Relaxed surfaces of CaAlLiN2 (P21/c)

Miller indices refer to the conventional cell with roughly a = 5.8 Å, b = 6.8 Å, c = 11.6 Å, beta = 90.2°. A slab's termination, or an adsorbate's site, needn't be the most stable one. Unless it was free, the lattice is the bulk crystal's, which may come from another functional.

A (104) slab (32 Al, 32 Ca, 32 Li and 64 N atoms), relaxed in r2SCAN:
160
Lattice="6.8189 0 0 0 25.9076 0 0 0 24.382" pbc="T T F"
Li 1.431 11.289 7.474
Li 1.979 24.243 7.474
Li 6.752 4.927 7.565
Li 3.476 17.88 7.565
Al 3.533 4.978 7.957
Al 5.062 11.49 7.97
Al 6.695 17.932 7.957
Al 5.167 24.444 7.97
N 1.834 5.713 8.117
N 3.387 12.233 8.127
N 1.575 18.667 8.117
N 0.022 25.187 8.127
Ca 5.156 1.547 8.174
Ca 3.293 7.809 8.195
Ca 5.072 14.501 8.174
Ca 0.116 20.763 8.195
Ca 1.686 1.113 8.257
N 5.051 5.98 8.275
Ca 6.735 7.866 8.253
N 6.585 12.46 8.262
Ca 1.724 14.067 8.257
N 5.177 18.934 8.275
Ca 3.494 20.82 8.253
N 3.644 25.414 8.262
N 3.35 3.217 8.488
N 1.678 9.488 8.547
N 4.879 9.742 8.544
N 0.059 16.171 8.488
N 1.731 22.442 8.547
N 5.35 22.696 8.544
N 0.126 3.008 8.627
N 3.283 15.962 8.627
Al 1.617 4.016 9.065
Al 3.101 10.565 9.087
Al 1.792 16.97 9.065
Al 0.309 23.519 9.087
Li 0.117 10.494 9.198
Li 3.293 23.448 9.198
Li 5.337 4.063 9.253
Li 4.891 17.017 9.253
Li 1.55 6.293 10.046
Li 1.859 19.247 10.046
Li 3.484 12.791 10.135
Li 6.744 25.745 10.135
Al 5.045 6.304 10.208
Al 6.651 12.744 10.178
Al 5.183 19.257 10.208
Al 3.577 25.697 10.178
N 1.869 0.598 10.644
N 1.541 13.552 10.644
N 3.409 7.138 10.718
N 0 20.092 10.718
N 5.063 0.813 10.838
N 6.564 7.305 10.773
N 5.165 13.767 10.838
N 3.665 20.259 10.773
Ca 0.031 2.49 10.931
Ca 3.42 2.614 10.898
Ca 1.649 8.872 10.944
Ca 5.029 9.229 10.889
Ca 3.378 15.444 10.931
Ca 6.808 15.568 10.898
Ca 1.76 21.826 10.944
Ca 5.199 22.182 10.889
N 1.736 4.369 10.991
N 3.182 10.869 11.013
N 1.673 17.323 10.991
N 0.227 23.822 11.013
N 4.886 4.641 11.131
N 0.016 11.057 11.095
N 5.342 17.595 11.131
N 3.393 24.011 11.095
Li 0.038 5.32 11.627
Al 3.192 5.459 11.648
Al 1.666 11.879 11.598
Li 3.371 18.274 11.627
Al 0.218 18.413 11.648
Al 1.744 24.832 11.598
Li 5.031 11.867 11.721
Li 5.197 24.821 11.721
Li 1.622 1.11 12.661
Al 6.601 7.518 12.734
Li 1.788 14.064 12.661
Al 3.627 20.471 12.734
Al 5.075 1.098 12.784
Li 3.448 7.657 12.755
Al 5.153 14.052 12.784
Li 6.781 20.611 12.755
N 3.426 1.919 13.287
N 1.477 8.336 13.251
N 6.803 14.873 13.287
N 1.933 21.289 13.251
N 6.592 2.108 13.369
Ca 5.059 4.104 13.438
N 5.146 8.608 13.391
N 3.636 15.062 13.369
Ca 5.17 17.058 13.438
N 5.082 21.562 13.391
Ca 1.62 3.748 13.493
Ca 0.011 10.363 13.484
Ca 3.441 10.487 13.451
N 1.654 12.164 13.544
Ca 1.79 16.702 13.493
Ca 3.398 23.316 13.484
Ca 6.788 23.44 13.451
N 1.756 25.118 13.544
N 3.154 5.671 13.609
N 0.255 18.625 13.609
N 0 5.839 13.664
N 5.278 12.379 13.738
N 3.41 18.793 13.664
N 4.95 25.333 13.738
Li 0.075 0.186 14.247
Al 3.242 0.233 14.204
Al 1.636 6.673 14.174
Li 3.335 13.139 14.247
Al 0.168 13.187 14.204
Al 1.774 19.627 14.174
Li 4.96 6.684 14.336
Li 5.269 19.638 14.336
Li 1.928 8.913 15.129
Li 1.482 21.867 15.129
Li 3.526 2.483 15.184
Li 6.702 15.437 15.184
Al 6.51 2.411 15.295
Al 5.027 8.961 15.317
Al 3.718 15.365 15.295
Al 5.202 21.914 15.317
N 1.469 3.235 15.838
N 5.088 3.489 15.835
N 3.536 9.969 15.755
N 1.94 16.189 15.838
N 5.141 16.443 15.835
N 6.693 22.923 15.755
N 6.76 9.76 15.894
N 3.469 22.713 15.894
N 3.175 0.517 16.12
Ca 3.325 5.111 16.129
N 1.641 6.997 16.107
Ca 5.095 11.864 16.125
N 0.234 13.471 16.12
Ca 0.084 18.064 16.129
N 1.768 19.951 16.107
Ca 5.133 24.817 16.125
Ca 6.702 5.168 16.187
Ca 1.747 11.43 16.208
Ca 3.526 18.122 16.187
Ca 1.663 24.384 16.208
N 6.797 0.744 16.255
N 5.243 7.264 16.265
N 3.432 13.698 16.255
N 4.985 20.218 16.265
Al 1.652 1.487 16.412
Al 0.124 7.999 16.425
Al 1.757 14.44 16.412
Al 3.285 20.953 16.425
Li 3.343 8.05 16.817
Li 0.067 21.004 16.817
Li 4.84 1.688 16.908
Li 5.388 14.641 16.908

A (102) slab (24 Al, 24 Ca, 24 Li and 48 N atoms), relaxed in r2SCAN:
120
Lattice="6.8189 0 0 0 16.3817 0 0 0 27.0666" pbc="T T F"
Ca 1.695 5.427 7.507
Ca 1.714 13.618 7.507
Li 1.426 2.707 7.585
Li 1.983 10.898 7.585
Al 5.04 3.37 7.948
N 3.308 3.948 7.871
Al 5.188 11.561 7.948
N 0.102 12.139 7.871
N 6.645 4.22 7.971
N 3.583 12.411 7.971
N 4.887 1.885 9.09
N 5.342 10.075 9.09
N 1.672 1.579 9.196
N 1.737 9.77 9.196
Al 3.104 2.783 9.344
Al 0.306 10.974 9.344
Ca 6.656 0.089 9.394
Li 0.11 2.812 9.449
Ca 3.573 8.28 9.394
Li 3.299 11.003 9.449
Ca 0.087 8.11 9.454
Ca 3.323 16.301 9.454
Al 6.572 5.234 9.62
Li 3.559 5.314 9.557
Al 3.656 13.425 9.62
Li 6.669 13.504 9.557
N 1.531 6.123 9.735
N 1.879 14.314 9.735
N 5.169 6.464 9.994
N 5.06 14.655 9.994
N 3.178 3.719 11.059
N 0.002 3.951 11.057
N 0.231 11.91 11.059
N 3.407 12.141 11.057
Al 1.662 4.866 11.239
Al 1.748 13.057 11.239
Li 5.019 4.936 11.427
Li 5.209 13.127 11.427
Ca 5.036 2.164 11.459
Li 1.883 7.294 11.521
Ca 5.192 10.355 11.459
Li 1.526 15.485 11.521
Ca 1.639 1.816 11.625
Ca 1.771 10.007 11.625
Al 5.173 7.332 11.71
Al 5.056 15.523 11.71
N 3.411 0.103 11.935
N 6.817 8.294 11.935
N 6.554 0.303 11.962
N 3.674 8.494 11.962
N 1.686 5.769 12.985
N 1.724 13.96 12.985
N 5.322 6.039 13.107
N 4.906 14.23 13.107
Al 0.222 6.987 13.312
Al 3.188 15.178 13.312
Li 3.359 6.909 13.36
Li 0.05 15.1 13.36
Ca 0 4.057 13.533
Ca 3.409 4.057 13.533
Ca 0 12.247 13.533
Ca 3.409 12.247 13.533
Li 3.459 1.204 13.707
Li 6.769 9.395 13.707
Al 6.597 1.126 13.754
Al 3.631 9.317 13.754
N 1.496 2.074 13.96
N 1.913 10.265 13.96
N 5.133 2.345 14.081
N 5.095 10.535 14.081
N 0.265 7.81 15.105
N 3.407 8.01 15.131
N 3.145 16.001 15.105
N 0.002 16.201 15.131
Al 1.646 0.781 15.356
Ca 5.18 6.297 15.442
Al 1.763 8.972 15.356
Ca 5.048 14.488 15.442
Li 4.936 0.82 15.545
Li 5.293 9.01 15.545
Li 1.8 3.177 15.64
Ca 1.782 5.949 15.608
Li 1.61 11.368 15.64
Ca 1.627 14.14 15.608
Al 5.157 3.247 15.828
Al 5.071 11.438 15.828
N 6.817 4.163 16.01
N 3.641 4.394 16.007
N 3.412 12.353 16.01
N 6.588 12.585 16.007
N 1.65 1.649 17.073
N 1.759 9.84 17.073
N 5.288 1.99 17.332
N 4.94 10.181 17.332
Al 0.247 2.879 17.446
Al 3.163 11.07 17.446
Li 3.26 2.8 17.51
Li 0.15 10.991 17.51
Ca 6.732 0.003 17.613
Li 6.709 5.301 17.618
Ca 3.496 8.194 17.613
Li 3.519 13.492 17.618
Al 3.715 5.33 17.722
Ca 0.163 8.024 17.672
Al 6.513 13.521 17.722
Ca 3.246 16.215 17.672
N 5.147 6.534 17.871
N 5.082 14.725 17.871
N 1.932 6.229 17.976
N 1.477 14.419 17.976
N 0.174 3.893 19.095
Al 1.779 4.743 19.119
N 3.236 12.084 19.095
Al 1.631 12.934 19.119
N 3.511 4.166 19.195
N 6.717 12.356 19.195
Li 5.393 5.406 19.482
Li 4.836 13.597 19.482
Ca 5.123 2.686 19.56
Ca 5.105 10.877 19.56

A (11-1) slab (24 Al, 24 Ca, 24 Li and 48 N atoms), relaxed in r2SCAN with the first 52 atoms held:
120
Lattice="8.9391 0 0 -3.6836 12.3154 0 0 0 27.3967" pbc="T T F"
Al 7.885 0.408 11.451
Li 0.177 3.508 11.466
Li 1.627 6.712 11.541
Ca 0.283 10.791 11.484
Ca 5.202 1.556 11.636
Ca -1.11 7.714 11.636
Li 2.927 9.702 11.563
Li 3.792 5.725 11.708
Li 5.093 8.715 11.731
Al 2.518 2.704 11.82
Ca 6.436 4.636 11.787
Li -2.397 11.919 11.805
N 2.929 0.806 12.049
N 4.097 3.745 12.131
N -2.148 9.923 12.184
N 5.569 6.8 12.306
N 8.618 0.016 13.187
N 1.395 3.328 13.243
N 3.841 9.264 13.345
N 2.637 6.272 13.448
Al 5.391 10.439 13.39
Li 1.452 1.288 13.486
Al 3.033 4.362 13.603
Ca 0.305 5.425 13.585
Al 4.223 7.357 13.552
Ca 7.802 2.334 13.698
Ca 1.491 8.491 13.698
Al 3.633 0.305 13.794
Al -1.241 9.625 13.845
Ca 2.678 11.558 13.811
Li 5.214 3.379 13.911
N 0.345 10.711 13.948
Al 6.53 6.543 14.007
N -0.858 7.718 14.051
N 5.271 1.339 14.154
N 6.987 4.652 14.21
N -2.587 10.183 15.091
N 5.13 7.06 15.213
N 2.569 0.923 15.266
N 3.737 3.862 15.347
Ca 0.229 0.031 15.61
Al 4.148 1.963 15.576
Li 5.379 5.064 15.592
Li -2.111 8.268 15.666
Li -0.81 11.258 15.689
Ca 1.464 3.112 15.761
Li 0.055 7.28 15.834
Ca 4.092 9.269 15.761
Li 6.488 1.159 15.931
Al -1.22 4.26 15.946
Ca 2.699 6.192 15.913
Li 1.355 10.271 15.856
Li 2.054 10.04 7.427
Ca 2.211 6.427 7.455
Li 7.364 4.279 7.635
Li -0.29 7.324 7.619
Ca 0.859 3.06 7.693
N 2.926 11.558 8.035
Al 6.537 1.002 8.068
N 7.784 2.359 8.067
N 0.323 5.248 8.123
N 1.429 8.322 8.077
N 5.19 1.844 9.13
N -1.388 7.715 9.231
Li 1.373 11.783 9.217
Al 0.143 8.983 9.292
N -0.375 10.771 9.29
N 6.375 4.787 9.376
Al -0.984 5.861 9.444
Al 6.763 2.923 9.541
Ca 4.079 3.882 9.54
Ca 2.561 0.613 9.591
Ca 5.258 7.009 9.609
Ca -2.541 10.037 9.634
Al 3.748 11.057 9.612
N 2.895 6.136 9.703
Al 2.504 8.152 9.673
Li -0.035 1.724 9.76
Al 1.341 4.978 9.828
N 4.098 9.132 9.857
N 1.791 3.093 9.981
N -3.578 12.117 10.09
N -0.02 5.497 11.045
N 1.174 8.594 10.971
N 7.473 2.35 11.247
N 2.639 11.692 11.167
N 0.34 5.297 16.14
N 8.114 2.352 16.184
N 3.062 11.48 16.33
N 1.864 8.38 16.387
N 4.874 1.578 17.413
N 6.686 4.883 17.428
Li 6.561 2.875 17.506
N 0.125 10.824 17.494
Ca 5.544 7.002 17.621
N -1.026 7.827 17.622
Al 1.669 11.93 17.567
Al -0.559 5.969 17.665
Al 0.578 8.927 17.725
Ca 2.63 0.66 17.842
Al -0.119 1.751 17.881
Ca 3.68 3.996 17.858
Ca -2.196 9.988 17.863
Al 4.012 11.082 17.972
N 4.493 9.253 18.074
N -3.377 12.234 18.059
N 1.57 2.745 18.211
N 3.454 6.25 18.22
Al 2.955 8.114 18.185
Al 0.428 3.736 19.192
N 2.748 11.813 19.182
N 1.495 8.42 19.273
N 7.837 2.563 19.355
N -0.007 5.47 19.433
Li 1.864 6.358 19.423
Ca 5.772 1.463 19.659
Ca 6.836 4.688 19.699
Li -0.119 7.496 19.658
Li 8.25 0.332 19.788
Li 2.044 10.124 19.862
